Pd4AuGaP (P4/mmm)

Pd4AuGaP was derived from Pd4CuGaP (P4/mmm; itself a constructed crystal) by replacing Cu by Au.

r2SCAN: meta-GGA DFT (our DFT code), gave the structure
HSE06: hybrid DFT (our DFT code), relaxed for itself
PBEsol: plane-wave DFT (our DFT code), relaxed for itself
PET-OMat-S: machine-learned potential, relaxed for itself

Computing times, on virtual CPUs of a shared AMD EPYC server
Method | k-points | One run
r2SCAN (our DFT code) | 9×9×5 | 36 s on 1 CPU
r2SCAN (VASP) | 9×9×5 | not given
PBEsol (our DFT code) | 9×9×5 | 25 s on 1 CPU
r2SCAN+D3(BJ) (our DFT code) | 9×9×5 | 23 s on 1 CPU
r2SCAN-L (VASP) | 9×9×5 | not given
HSE06 (our DFT code) | 7×7×4 | 37 s on 4 CPUs
PET-OMat-S | n/a | under 1 s on 1 CPU
One run is the wall time to compute the 7-atom cell from scratch, at fixed geometry with those k-points, plus any analysis of its bands, orbitals and charges, which differs between methods.

The formation energy's elemental references include orthorhombic P. HSE06 tends to make a metal's bands too wide and its moments too large, so a GGA is often nearer to measurement. The density of states is a broadened average over interpolated bands, and can be 20% or more from the value at the Fermi level itself.

Property | r2SCAN | HSE06 | PBEsol | PET-OMat-S
Formation energy (eV/atom) | −0.487 | −0.615 | −0.512 | −0.476
Volume per atom (Å³) | 15.24 | 15.19 | 14.93 | 15.59
Bulk modulus (GPa) | n/a | n/a | 183 | 151
Density of states at E_F (states/eV per atom) | 0.37 | 0.29 | 0.36 | n/a
Shear modulus (GPa) | n/a | n/a | 52 | 50
Debye temperature from elasticity (K) | n/a | n/a | 289 | 284
Highest phonon at Γ (cm⁻¹) | n/a | 331 | 339 | 326

It has no band gap in r2SCAN. It has none in HSE06 either. With 12×12×7 k-points in place of 9×9×5, r2SCAN gives a density of states at E_F of 0.33 states/eV per atom.

At 0 K, HSE06 finds no imaginary vibration at the zone centre, though PET-OMat-S finds it unstable, with imaginary vibration in a supercell of 56 atoms (down to 29i cm⁻¹).

data_Pd4AuGaP
_symmetry_space_group_name_H-M 'P4/mmm'
_symmetry_Int_Tables_number 123
_cell_length_a 3.936
_cell_length_b 3.936
_cell_length_c 6.885
_cell_angle_alpha 90
_cell_angle_beta 90
_cell_angle_gamma 90
loop_
_atom_site_label
_atom_site_fract_x
_atom_site_fract_y
_atom_site_fract_z
P1 0 0 0.5
Au1 0 0 0
Ga1 0.5 0.5 0
Pd1 0 0.5 0.2947